Relaxed structures from a DFT study of an adlayer of atomic Zn on Ru(0001)

They can include metastable forms and reference structures, such as a clean host or a free molecule. Learned potentials proposed many of the starting structures, and made any amorphous part.

A slab (Ru64Zn), relaxed in rev-vdW-DF2 with the first 32 atoms held:
65
Lattice="10.8425 0 0 -5.4212 9.3898 0 0 0 22.5" pbc="T T F"
Ru 0 1.565 6
Ru 2.711 1.565 6
Ru 5.421 1.565 6
Ru 8.132 1.565 6
Ru -1.355 3.912 6
Ru 1.355 3.912 6
Ru 4.066 3.912 6
Ru 6.777 3.912 6
Ru -2.711 6.26 6
Ru 0 6.26 6
Ru 2.711 6.26 6
Ru 5.421 6.26 6
Ru -4.066 8.607 6
Ru -1.355 8.607 6
Ru 1.355 8.607 6
Ru 4.066 8.607 6
Ru 1.355 0.783 8.138
Ru 4.066 0.783 8.138
Ru 6.777 0.783 8.138
Ru 9.487 0.783 8.138
Ru 0 3.13 8.138
Ru 2.711 3.13 8.138
Ru 5.421 3.13 8.138
Ru 8.132 3.13 8.138
Ru -1.355 5.477 8.138
Ru 1.355 5.477 8.138
Ru 4.066 5.477 8.138
Ru 6.777 5.477 8.138
Ru -2.711 7.825 8.138
Ru 0 7.825 8.138
Ru 2.711 7.825 8.138
Ru 5.421 7.825 8.138
Ru 0.008 1.56 10.273
Ru 2.716 1.56 10.275
Ru 5.427 1.564 10.268
Ru 8.138 1.563 10.267
Ru -1.351 3.908 10.267
Ru 1.361 3.905 10.263
Ru 4.074 3.907 10.268
Ru 6.782 3.909 10.271
Ru -2.707 6.255 10.268
Ru 0.005 6.256 10.263
Ru 2.715 6.258 10.263
Ru 5.43 6.256 10.268
Ru -4.059 8.605 10.275
Ru -1.353 8.606 10.263
Ru 1.361 8.605 10.263
Ru 4.075 8.607 10.263
Ru 1.358 0.781 12.334
Ru 4.073 0.784 12.331
Ru 6.777 0.78 12.333
Ru 9.489 0.785 12.331
Ru -0.001 3.128 12.331
Ru 2.717 3.131 12.33
Ru 5.421 3.13 12.332
Ru 8.134 3.129 12.33
Ru 1.357 5.425 12.342
Ru -1.353 5.478 12.334
Ru 4.066 5.477 12.332
Ru 6.777 5.478 12.332
Ru -2.708 7.818 12.331
Ru -0.04 7.848 12.343
Ru 2.757 7.85 12.342
Ru 5.423 7.819 12.33
Zn 1.364 7.037 14.371

A slab (Ru64Zn), relaxed in rev-vdW-DF2 with the first 32 atoms held:
65
Lattice="10.8425 0 0 -5.4212 9.3898 0 0 0 22.5" pbc="T T F"
Ru 0 1.565 6
Ru 2.711 1.565 6
Ru 5.421 1.565 6
Ru 8.132 1.565 6
Ru -1.355 3.912 6
Ru 1.355 3.912 6
Ru 4.066 3.912 6
Ru 6.777 3.912 6
Ru -2.711 6.26 6
Ru 0 6.26 6
Ru 2.711 6.26 6
Ru 5.421 6.26 6
Ru -4.066 8.607 6
Ru -1.355 8.607 6
Ru 1.355 8.607 6
Ru 4.066 8.607 6
Ru 1.355 0.783 8.138
Ru 4.066 0.783 8.138
Ru 6.777 0.783 8.138
Ru 9.487 0.783 8.138
Ru 0 3.13 8.138
Ru 2.711 3.13 8.138
Ru 5.421 3.13 8.138
Ru 8.132 3.13 8.138
Ru -1.355 5.477 8.138
Ru 1.355 5.477 8.138
Ru 4.066 5.477 8.138
Ru 6.777 5.477 8.138
Ru -2.711 7.825 8.138
Ru 0 7.825 8.138
Ru 2.711 7.825 8.138
Ru 5.421 7.825 8.138
Ru 0.006 1.562 10.269
Ru 2.712 1.565 10.259
Ru 5.426 1.562 10.278
Ru 8.14 1.566 10.26
Ru -1.348 3.91 10.28
Ru 1.36 3.91 10.28
Ru 4.067 3.912 10.259
Ru 6.787 3.911 10.261
Ru -2.704 6.256 10.267
Ru 0.006 6.255 10.28
Ru 2.716 6.256 10.269
Ru 5.427 6.258 10.268
Ru -4.061 8.604 10.268
Ru -1.348 8.599 10.261
Ru 1.358 8.6 10.26
Ru 4.073 8.604 10.267
Ru 1.358 0.783 12.33
Ru 4.023 0.755 12.339
Ru 6.822 0.756 12.339
Ru 9.487 0.781 12.328
Ru 0.002 3.125 12.334
Ru 2.71 3.13 12.335
Ru 8.139 3.13 12.334
Ru 5.423 3.181 12.339
Ru -1.355 5.477 12.334
Ru 1.36 5.478 12.334
Ru 4.067 5.475 12.33
Ru 6.779 5.476 12.329
Ru -2.709 7.824 12.329
Ru 0.003 7.819 12.334
Ru 2.711 7.826 12.328
Ru 5.42 7.825 12.328
Zn 5.421 1.565 14.354

A slab (Ru64Zn), relaxed in rev-vdW-DF2 with the first 32 atoms held:
65
Lattice="10.8425 0 0 -5.4212 9.3898 0 0 0 22.5" pbc="T T F"
Ru 0 1.565 6
Ru 2.711 1.565 6
Ru 5.421 1.565 6
Ru 8.132 1.565 6
Ru -1.355 3.912 6
Ru 1.355 3.912 6
Ru 4.066 3.912 6
Ru 6.777 3.912 6
Ru -2.711 6.26 6
Ru 0 6.26 6
Ru 2.711 6.26 6
Ru 5.421 6.26 6
Ru -4.066 8.607 6
Ru -1.355 8.607 6
Ru 1.355 8.607 6
Ru 4.066 8.607 6
Ru 1.355 0.783 8.138
Ru 4.066 0.783 8.138
Ru 6.777 0.783 8.138
Ru 9.487 0.783 8.138
Ru 0 3.13 8.138
Ru 2.711 3.13 8.138
Ru 5.421 3.13 8.138
Ru 8.132 3.13 8.138
Ru -1.355 5.477 8.138
Ru 1.355 5.477 8.138
Ru 4.066 5.477 8.138
Ru 6.777 5.477 8.138
Ru -2.711 7.825 8.138
Ru 0 7.825 8.138
Ru 2.711 7.825 8.138
Ru 5.421 7.825 8.138
Ru 0.006 1.56 10.28
Ru 2.716 1.561 10.27
Ru 5.427 1.563 10.269
Ru 8.139 1.561 10.268
Ru -1.348 3.904 10.261
Ru 1.359 3.905 10.261
Ru 4.073 3.909 10.268
Ru 6.781 3.909 10.268
Ru -2.709 6.259 10.26
Ru 0.005 6.257 10.279
Ru 2.719 6.261 10.261
Ru 5.428 6.257 10.27
Ru -4.061 8.604 10.281
Ru -1.354 8.607 10.26
Ru 1.366 8.605 10.261
Ru 4.074 8.605 10.28
Ru 1.361 0.783 12.335
Ru 4.067 0.78 12.331
Ru 6.779 0.781 12.33
Ru 9.488 0.782 12.335
Ru 0.004 3.123 12.335
Ru 2.711 3.131 12.33
Ru 5.422 3.131 12.329
Ru 8.133 3.129 12.33
Ru -1.398 5.45 12.34
Ru 1.401 5.451 12.341
Ru 4.066 5.476 12.329
Ru 6.78 5.476 12.331
Ru -2.71 7.825 12.336
Ru 2.719 7.825 12.335
Ru 5.423 7.821 12.335
Ru 0.002 7.876 12.34
Zn 0.002 6.261 14.356

A slab (Ru64Zn4), relaxed in rev-vdW-DF2 with the first 32 atoms held:
68
Lattice="10.8425 0 0 -5.4212 9.3898 0 0 0 22.5" pbc="T T F"
Ru 0 1.565 6
Ru 2.711 1.565 6
Ru 5.421 1.565 6
Ru 8.132 1.565 6
Ru -1.355 3.912 6
Ru 1.355 3.912 6
Ru 4.066 3.912 6
Ru 6.777 3.912 6
Ru -2.711 6.26 6
Ru 0 6.26 6
Ru 2.711 6.26 6
Ru 5.421 6.26 6
Ru -4.066 8.607 6
Ru -1.355 8.607 6
Ru 1.355 8.607 6
Ru 4.066 8.607 6
Ru 1.355 0.783 8.138
Ru 4.066 0.783 8.138
Ru 6.777 0.783 8.138
Ru 9.487 0.783 8.138
Ru 0 3.13 8.138
Ru 2.711 3.13 8.138
Ru 5.421 3.13 8.138
Ru 8.132 3.13 8.138
Ru -1.355 5.477 8.138
Ru 1.355 5.477 8.138
Ru 4.066 5.477 8.138
Ru 6.777 5.477 8.138
Ru -2.711 7.825 8.138
Ru 0 7.825 8.138
Ru 2.711 7.825 8.138
Ru 5.421 7.825 8.138
Ru -0.005 1.568 10.264
Ru 2.721 1.559 10.254
Ru 5.426 1.562 10.279
Ru 8.14 1.56 10.28
Ru -1.347 3.908 10.28
Ru 1.35 3.916 10.264
Ru 4.076 3.906 10.254
Ru 6.782 3.909 10.279
Ru -2.706 6.257 10.279
Ru 0.008 6.255 10.28
Ru 2.705 6.263 10.264
Ru 5.432 6.254 10.254
Ru -4.056 8.601 10.254
Ru -1.35 8.604 10.279
Ru 1.363 8.603 10.28
Ru 4.061 8.61 10.264
Ru 1.333 0.796 12.339
Ru 4.117 0.753 12.345
Ru 6.777 0.782 12.335
Ru 9.491 0.781 12.333
Ru 0.003 3.128 12.333
Ru 2.688 3.143 12.339
Ru 5.472 3.101 12.345
Ru 8.133 3.129 12.335
Ru 6.827 5.448 12.345
Ru -1.354 5.477 12.335
Ru 1.359 5.475 12.333
Ru 4.044 5.49 12.339
Ru -2.66 7.796 12.345
Ru 0.001 7.824 12.335
Ru 2.714 7.823 12.333
Ru 5.399 7.838 12.339
Zn 2.501 1.686 14.421
Zn 3.853 4.035 14.422
Zn 5.209 6.383 14.422
Zn -4.275 8.729 14.421

A slab (Ru64Zn4), relaxed in rev-vdW-DF2 with the first 32 atoms held:
68
Lattice="10.8425 0 0 -5.4212 9.3898 0 0 0 22.5" pbc="T T F"
Ru 0 1.565 6
Ru 2.711 1.565 6
Ru 5.421 1.565 6
Ru 8.132 1.565 6
Ru -1.355 3.912 6
Ru 1.355 3.912 6
Ru 4.066 3.912 6
Ru 6.777 3.912 6
Ru -2.711 6.26 6
Ru 0 6.26 6
Ru 2.711 6.26 6
Ru 5.421 6.26 6
Ru -4.066 8.607 6
Ru -1.355 8.607 6
Ru 1.355 8.607 6
Ru 4.066 8.607 6
Ru 1.355 0.783 8.138
Ru 4.066 0.783 8.138
Ru 6.777 0.783 8.138
Ru 9.487 0.783 8.138
Ru 0 3.13 8.138
Ru 2.711 3.13 8.138
Ru 5.421 3.13 8.138
Ru 8.132 3.13 8.138
Ru -1.355 5.477 8.138
Ru 1.355 5.477 8.138
Ru 4.066 5.477 8.138
Ru 6.777 5.477 8.138
Ru -2.711 7.825 8.138
Ru 0 7.825 8.138
Ru 2.711 7.825 8.138
Ru 5.421 7.825 8.138
Ru 0.005 1.566 10.279
Ru 2.716 1.566 10.279
Ru 5.427 1.566 10.279
Ru 8.137 1.566 10.279
Ru -1.349 3.897 10.262
Ru 1.362 3.897 10.262
Ru 4.073 3.897 10.262
Ru 6.783 3.897 10.262
Ru -2.706 6.263 10.257
Ru 0.004 6.264 10.257
Ru 2.715 6.263 10.257
Ru 5.426 6.263 10.257
Ru -4.058 8.605 10.278
Ru -1.347 8.605 10.278
Ru 1.364 8.605 10.278
Ru 4.074 8.605 10.278
Ru 1.358 0.784 12.334
Ru 4.069 0.784 12.334
Ru 6.779 0.784 12.334
Ru 9.49 0.784 12.334
Ru 0.003 3.126 12.335
Ru 2.713 3.126 12.335
Ru 5.424 3.126 12.335
Ru 8.134 3.126 12.335
Ru -1.354 5.448 12.336
Ru 1.356 5.448 12.336
Ru 4.067 5.448 12.336
Ru 6.777 5.448 12.336
Ru -2.705 7.879 12.346
Ru 0.005 7.879 12.346
Ru 2.716 7.879 12.346
Ru 5.427 7.88 12.346
Zn -2.709 6.016 14.422
Zn 0.001 6.015 14.423
Zn 2.711 6.015 14.423
Zn 5.422 6.017 14.422

A slab (Ru64Zn4), relaxed in rev-vdW-DF2 with the first 32 atoms held:
68
Lattice="10.8425 0 0 -5.4212 9.3898 0 0 0 22.5" pbc="T T F"
Ru 0 1.565 6
Ru 2.711 1.565 6
Ru 5.421 1.565 6
Ru 8.132 1.565 6
Ru -1.355 3.912 6
Ru 1.355 3.912 6
Ru 4.066 3.912 6
Ru 6.777 3.912 6
Ru -2.711 6.26 6
Ru 0 6.26 6
Ru 2.711 6.26 6
Ru 5.421 6.26 6
Ru -4.066 8.607 6
Ru -1.355 8.607 6
Ru 1.355 8.607 6
Ru 4.066 8.607 6
Ru 1.355 0.783 8.138
Ru 4.066 0.783 8.138
Ru 6.777 0.783 8.138
Ru 9.487 0.783 8.138
Ru 0 3.13 8.138
Ru 2.711 3.13 8.138
Ru 5.421 3.13 8.138
Ru 8.132 3.13 8.138
Ru -1.355 5.477 8.138
Ru 1.355 5.477 8.138
Ru 4.066 5.477 8.138
Ru 6.777 5.477 8.138
Ru -2.711 7.825 8.138
Ru 0 7.825 8.138
Ru 2.711 7.825 8.138
Ru 5.421 7.825 8.138
Ru 0.009 1.563 10.268
Ru 2.709 1.558 10.266
Ru 5.437 1.557 10.276
Ru 8.138 1.562 10.268
Ru -1.348 3.91 10.28
Ru 1.354 3.916 10.263
Ru 4.072 3.911 10.258
Ru 6.789 3.907 10.256
Ru -2.7 6.255 10.273
Ru 0.007 6.255 10.276
Ru 2.714 6.254 10.267
Ru 5.427 6.259 10.272
Ru -4.059 8.604 10.26
Ru -1.345 8.597 10.267
Ru 1.359 8.602 10.273
Ru 4.069 8.606 10.263
Ru 4.067 0.723 12.341
Ru 9.489 0.78 12.333
Ru 0 3.127 12.332
Ru 5.472 3.145 12.334
Ru 8.139 3.126 12.335
Ru 2.669 3.155 12.336
Ru -1.353 5.472 12.335
Ru 1.352 5.478 12.331
Ru 6.833 5.459 12.332
Ru -2.705 7.815 12.332
Ru 0.012 7.816 12.333
Ru 2.707 7.83 12.332
Ru 5.432 7.876 12.343
Ru 1.321 0.756 12.352
Ru 6.825 0.761 12.354
Ru 4.029 5.49 12.361
Zn 2.688 1.584 14.398
Zn 5.441 1.555 14.401
Zn 3.998 3.947 14.443
Zn 5.394 6.271 14.374

A slab (Ru64Zn6), relaxed in rev-vdW-DF2 with the first 32 atoms held:
70
Lattice="10.8425 0 0 -5.4212 9.3898 0 0 0 22.5" pbc="T T F"
Ru 0 1.565 6
Ru 2.711 1.565 6
Ru 5.421 1.565 6
Ru 8.132 1.565 6
Ru -1.355 3.912 6
Ru 1.355 3.912 6
Ru 4.066 3.912 6
Ru 6.777 3.912 6
Ru -2.711 6.26 6
Ru 0 6.26 6
Ru 2.711 6.26 6
Ru 5.421 6.26 6
Ru -4.066 8.607 6
Ru -1.355 8.607 6
Ru 1.355 8.607 6
Ru 4.066 8.607 6
Ru 1.355 0.783 8.138
Ru 4.066 0.783 8.138
Ru 6.777 0.783 8.138
Ru 9.487 0.783 8.138
Ru 0 3.13 8.138
Ru 2.711 3.13 8.138
Ru 5.421 3.13 8.138
Ru 8.132 3.13 8.138
Ru -1.355 5.477 8.138
Ru 1.355 5.477 8.138
Ru 4.066 5.477 8.138
Ru 6.777 5.477 8.138
Ru -2.711 7.825 8.138
Ru 0 7.825 8.138
Ru 2.711 7.825 8.138
Ru 5.421 7.825 8.138
Ru 0 1.55 10.26
Ru 2.724 1.56 10.261
Ru 5.433 1.562 10.265
Ru 8.138 1.559 10.278
Ru -1.36 3.908 10.261
Ru 1.367 3.91 10.257
Ru 4.075 3.913 10.265
Ru 6.786 3.911 10.278
Ru -2.71 6.257 10.261
Ru 0.008 6.261 10.262
Ru 2.722 6.257 10.265
Ru 5.426 6.254 10.286
Ru -4.061 8.596 10.262
Ru -1.351 8.602 10.264
Ru 1.366 8.607 10.264
Ru 4.074 8.602 10.281
Ru 1.34 0.739 12.339
Ru 6.79 0.787 12.338
Ru -0.002 3.124 12.3
Ru 5.432 3.133 12.332
Ru -1.398 5.48 12.341
Ru 4.069 5.473 12.336
Ru 6.778 5.476 12.338
Ru -2.745 7.8 12.336
Ru 2.722 7.828 12.332
Ru 5.425 7.816 12.338
Ru 4.091 0.807 12.354
Ru 9.46 0.753 12.357
Ru 8.1 3.11 12.357
Ru 2.737 3.151 12.353
Ru 1.393 5.483 12.351
Ru 0.037 7.831 12.356
Zn 0.093 1.592 14.438
Zn -1.276 3.967 14.437
Zn 0.063 6.325 14.448
Zn 2.8 1.577 14.45
Zn 1.489 3.984 14.488
Zn -0.999 8.811 14.455

A slab (Ru64Zn6), relaxed in rev-vdW-DF2 with the first 32 atoms held:
70
Lattice="10.8425 0 0 -5.4212 9.3898 0 0 0 22.5" pbc="T T F"
Ru 0 1.565 6
Ru 2.711 1.565 6
Ru 5.421 1.565 6
Ru 8.132 1.565 6
Ru -1.355 3.912 6
Ru 1.355 3.912 6
Ru 4.066 3.912 6
Ru 6.777 3.912 6
Ru -2.711 6.26 6
Ru 0 6.26 6
Ru 2.711 6.26 6
Ru 5.421 6.26 6
Ru -4.066 8.607 6
Ru -1.355 8.607 6
Ru 1.355 8.607 6
Ru 4.066 8.607 6
Ru 1.355 0.783 8.138
Ru 4.066 0.783 8.138
Ru 6.777 0.783 8.138
Ru 9.487 0.783 8.138
Ru 0 3.13 8.138
Ru 2.711 3.13 8.138
Ru 5.421 3.13 8.138
Ru 8.132 3.13 8.138
Ru -1.355 5.477 8.138
Ru 1.355 5.477 8.138
Ru 4.066 5.477 8.138
Ru 6.777 5.477 8.138
Ru -2.711 7.825 8.138
Ru 0 7.825 8.138
Ru 2.711 7.825 8.138
Ru 5.421 7.825 8.138
Ru 4.072 8.604 10.245
Ru 0.002 1.564 10.264
Ru 2.717 1.561 10.259
Ru 5.426 1.562 10.256
Ru 8.143 1.563 10.264
Ru -1.349 3.913 10.287
Ru 1.356 3.912 10.27
Ru 4.072 3.909 10.259
Ru 6.792 3.913 10.27
Ru -2.701 6.255 10.286
Ru 0.003 6.254 10.287
Ru 2.712 6.258 10.264
Ru 5.43 6.258 10.263
Ru -4.059 8.601 10.263
Ru -1.348 8.593 10.27
Ru 1.362 8.599 10.264
Ru 4.069 0.732 12.332
Ru 9.492 0.832 12.344
Ru -0.002 3.139 12.337
Ru 8.142 3.139 12.339
Ru 2.675 3.15 12.335
Ru 5.467 3.153 12.331
Ru -1.352 5.476 12.339
Ru 1.346 5.474 12.337
Ru 6.793 5.476 12.338
Ru -2.702 7.811 12.338
Ru -0.003 7.812 12.339
Ru 2.671 7.796 12.343
Ru 5.469 7.797 12.344
Ru 1.345 0.772 12.358
Ru 6.793 0.773 12.351
Ru 4.07 5.492 12.358
Zn 0.037 0.013 14.443
Zn 8.087 0.026 14.442
Zn 2.667 1.533 14.417
Zn 5.492 1.524 14.417
Zn 4.072 3.966 14.417
Zn 4.073 7.004 14.443

A slab (Ru64Zn6), relaxed in rev-vdW-DF2 with the first 32 atoms held:
70
Lattice="10.8425 0 0 -5.4212 9.3898 0 0 0 22.5" pbc="T T F"
Ru 0 1.565 6
Ru 2.711 1.565 6
Ru 5.421 1.565 6
Ru 8.132 1.565 6
Ru -1.355 3.912 6
Ru 1.355 3.912 6
Ru 4.066 3.912 6
Ru 6.777 3.912 6
Ru -2.711 6.26 6
Ru 0 6.26 6
Ru 2.711 6.26 6
Ru 5.421 6.26 6
Ru -4.066 8.607 6
Ru -1.355 8.607 6
Ru 1.355 8.607 6
Ru 4.066 8.607 6
Ru 1.355 0.783 8.138
Ru 4.066 0.783 8.138
Ru 6.777 0.783 8.138
Ru 9.487 0.783 8.138
Ru 0 3.13 8.138
Ru 2.711 3.13 8.138
Ru 5.421 3.13 8.138
Ru 8.132 3.13 8.138
Ru -1.355 5.477 8.138
Ru 1.355 5.477 8.138
Ru 4.066 5.477 8.138
Ru 6.777 5.477 8.138
Ru -2.711 7.825 8.138
Ru 0 7.825 8.138
Ru 2.711 7.825 8.138
Ru 5.421 7.825 8.138
Ru 0.001 1.557 10.25
Ru 2.722 1.565 10.26
Ru 5.436 1.565 10.264
Ru 8.14 1.559 10.278
Ru -1.356 3.904 10.274
Ru 1.369 3.909 10.26
Ru 4.072 3.909 10.271
Ru 6.784 3.908 10.278
Ru -2.71 6.252 10.25
Ru 0.011 6.26 10.26
Ru 2.725 6.26 10.264
Ru 5.429 6.254 10.278
Ru -4.066 8.599 10.274
Ru -1.341 8.604 10.26
Ru 1.361 8.604 10.271
Ru 4.073 8.603 10.278
Ru 1.314 0.799 12.33
Ru 4.112 0.804 12.342
Ru 6.787 0.785 12.334
Ru 9.486 0.775 12.335
Ru -0.004 3.079 12.327
Ru 5.431 3.131 12.333
Ru -1.397 5.494 12.33
Ru 1.401 5.499 12.342
Ru 4.076 5.48 12.334
Ru 6.776 5.47 12.335
Ru -2.715 7.774 12.327
Ru 2.721 7.826 12.333
Ru 2.743 3.143 12.373
Ru 8.104 3.106 12.358
Ru 0.032 7.838 12.373
Ru 5.393 7.801 12.358
Zn -1.311 3.93 14.407
Zn -4.022 8.624 14.407
Zn 2.814 1.622 14.452
Zn 1.456 3.96 14.45
Zn 0.103 6.317 14.452
Zn -1.254 8.655 14.45

A slab (Ru64Zn6), relaxed in rev-vdW-DF2 with the first 32 atoms held:
70
Lattice="10.8425 0 0 -5.4212 9.3898 0 0 0 22.5" pbc="T T F"
Ru 0 1.565 6
Ru 2.711 1.565 6
Ru 5.421 1.565 6
Ru 8.132 1.565 6
Ru -1.355 3.912 6
Ru 1.355 3.912 6
Ru 4.066 3.912 6
Ru 6.777 3.912 6
Ru -2.711 6.26 6
Ru 0 6.26 6
Ru 2.711 6.26 6
Ru 5.421 6.26 6
Ru -4.066 8.607 6
Ru -1.355 8.607 6
Ru 1.355 8.607 6
Ru 4.066 8.607 6
Ru 1.355 0.783 8.138
Ru 4.066 0.783 8.138
Ru 6.777 0.783 8.138
Ru 9.487 0.783 8.138
Ru 0 3.13 8.138
Ru 2.711 3.13 8.138
Ru 5.421 3.13 8.138
Ru 8.132 3.13 8.138
Ru -1.355 5.477 8.138
Ru 1.355 5.477 8.138
Ru 4.066 5.477 8.138
Ru 6.777 5.477 8.138
Ru -2.711 7.825 8.138
Ru 0 7.825 8.138
Ru 2.711 7.825 8.138
Ru 5.421 7.825 8.138
Ru 4.08 8.599 10.249
Ru 0.001 1.563 10.272
Ru 2.715 1.561 10.26
Ru 5.431 1.559 10.258
Ru 8.138 1.567 10.254
Ru -1.347 3.911 10.282
Ru 1.358 3.911 10.259
Ru 4.072 3.91 10.261
Ru 6.791 3.916 10.27
Ru -2.702 6.255 10.284
Ru 0.005 6.254 10.282
Ru 2.713 6.26 10.272
Ru 5.435 6.263 10.276
Ru -4.061 8.594 10.276
Ru -1.351 8.593 10.27
Ru 1.357 8.601 10.254
Ru 4.066 0.733 12.333
Ru 6.778 0.782 12.346
Ru 9.473 0.779 12.345
Ru 2.681 3.148 12.324
Ru 8.134 3.15 12.335
Ru 0.003 3.172 12.348
Ru 5.464 3.155 12.334
Ru -1.347 5.473 12.341
Ru 1.321 5.454 12.348
Ru 6.787 5.478 12.338
Ru -2.706 7.816 12.338
Ru -0.015 7.814 12.335
Ru 2.706 7.838 12.345
Ru 5.438 7.816 12.336
Ru 1.374 0.749 12.353
Ru 4.105 5.477 12.353
Zn 8.092 0.018 14.429
Zn -0.031 1.305 14.416
Zn 2.718 1.52 14.44
Zn 5.481 1.528 14.419
Zn 4.108 3.928 14.441
Zn 2.925 6.42 14.417

A slab (Ru64Zn8), relaxed in rev-vdW-DF2 with the first 32 atoms held:
72
Lattice="10.8425 0 0 -5.4212 9.3898 0 0 0 22.5" pbc="T T F"
Ru 0 1.565 6
Ru 2.711 1.565 6
Ru 5.421 1.565 6
Ru 8.132 1.565 6
Ru -1.355 3.912 6
Ru 1.355 3.912 6
Ru 4.066 3.912 6
Ru 6.777 3.912 6
Ru -2.711 6.26 6
Ru 0 6.26 6
Ru 2.711 6.26 6
Ru 5.421 6.26 6
Ru -4.066 8.607 6
Ru -1.355 8.607 6
Ru 1.355 8.607 6
Ru 4.066 8.607 6
Ru 1.355 0.783 8.138
Ru 4.066 0.783 8.138
Ru 6.777 0.783 8.138
Ru 9.487 0.783 8.138
Ru 0 3.13 8.138
Ru 2.711 3.13 8.138
Ru 5.421 3.13 8.138
Ru 8.132 3.13 8.138
Ru -1.355 5.477 8.138
Ru 1.355 5.477 8.138
Ru 4.066 5.477 8.138
Ru 6.777 5.477 8.138
Ru -2.711 7.825 8.138
Ru 0 7.825 8.138
Ru 2.711 7.825 8.138
Ru 5.421 7.825 8.138
Ru 0 1.556 10.244
Ru -1.355 3.903 10.244
Ru -2.711 6.251 10.244
Ru -4.066 8.598 10.244
Ru 2.725 1.563 10.264
Ru 5.432 1.562 10.265
Ru 8.143 1.562 10.286
Ru 1.37 3.911 10.264
Ru 4.077 3.909 10.265
Ru 6.787 3.909 10.285
Ru 0.015 6.258 10.264
Ru 2.722 6.257 10.265
Ru 5.432 6.257 10.285
Ru -1.341 8.606 10.264
Ru 1.366 8.604 10.265
Ru 4.077 8.604 10.286
Ru 1.346 0.771 12.321
Ru 6.791 0.785 12.337
Ru -0.009 3.118 12.321
Ru 5.436 3.132 12.337
Ru -1.365 5.465 12.321
Ru 4.081 5.48 12.337
Ru -2.72 7.813 12.321
Ru 2.725 7.827 12.337
Ru 4.096 0.795 12.358
Ru 9.466 0.76 12.359
Ru 2.741 3.142 12.358
Ru 8.11 3.108 12.359
Ru 1.386 5.489 12.358
Ru 6.755 5.455 12.359
Ru 0.031 7.837 12.358
Ru 5.4 7.802 12.359
Zn 0.205 1.678 14.483
Zn 2.952 1.7 14.5
Zn -1.15 4.026 14.483
Zn 1.597 4.048 14.5
Zn -2.504 6.374 14.483
Zn 0.242 6.395 14.5
Zn -3.861 8.72 14.483
Zn -1.113 8.743 14.5

A slab (Ru64Zn8), relaxed in rev-vdW-DF2 with the first 32 atoms held:
72
Lattice="10.8425 0 0 -5.4212 9.3898 0 0 0 22.5" pbc="T T F"
Ru 0 1.565 6
Ru 2.711 1.565 6
Ru 5.421 1.565 6
Ru 8.132 1.565 6
Ru -1.355 3.912 6
Ru 1.355 3.912 6
Ru 4.066 3.912 6
Ru 6.777 3.912 6
Ru -2.711 6.26 6
Ru 0 6.26 6
Ru 2.711 6.26 6
Ru 5.421 6.26 6
Ru -4.066 8.607 6
Ru -1.355 8.607 6
Ru 1.355 8.607 6
Ru 4.066 8.607 6
Ru 1.355 0.783 8.138
Ru 4.066 0.783 8.138
Ru 6.777 0.783 8.138
Ru 9.487 0.783 8.138
Ru 0 3.13 8.138
Ru 2.711 3.13 8.138
Ru 5.421 3.13 8.138
Ru 8.132 3.13 8.138
Ru -1.355 5.477 8.138
Ru 1.355 5.477 8.138
Ru 4.066 5.477 8.138
Ru 6.777 5.477 8.138
Ru -2.711 7.825 8.138
Ru 0 7.825 8.138
Ru 2.711 7.825 8.138
Ru 5.421 7.825 8.138
Ru 0.009 1.561 10.275
Ru 2.719 1.561 10.275
Ru 5.43 1.561 10.275
Ru 8.141 1.561 10.275
Ru -1.348 3.904 10.27
Ru 1.363 3.904 10.27
Ru 4.073 3.904 10.27
Ru 6.784 3.904 10.27
Ru -2.702 6.262 10.251
Ru 0.008 6.262 10.251
Ru 2.719 6.262 10.251
Ru 5.43 6.262 10.251
Ru -4.059 8.61 10.252
Ru -1.348 8.61 10.252
Ru 1.362 8.61 10.252
Ru 4.073 8.61 10.252
Ru 1.365 0.798 12.335
Ru 4.075 0.798 12.335
Ru 6.786 0.798 12.335
Ru 9.497 0.798 12.335
Ru -1.349 5.45 12.335
Ru 1.362 5.45 12.335
Ru 4.072 5.45 12.335
Ru 6.783 5.45 12.335
Ru -2.706 7.846 12.347
Ru 0.004 7.846 12.347
Ru 2.715 7.846 12.347
Ru 5.426 7.846 12.347
Ru 0 3.104 12.355
Ru 2.71 3.104 12.355
Ru 5.421 3.104 12.355
Ru 8.131 3.104 12.355
Zn -2.702 4.947 14.508
Zn 0.008 4.948 14.508
Zn 2.719 4.948 14.508
Zn 5.43 4.948 14.508
Zn -4.06 7.318 14.498
Zn -1.349 7.318 14.498
Zn 1.361 7.318 14.498
Zn 4.072 7.318 14.498
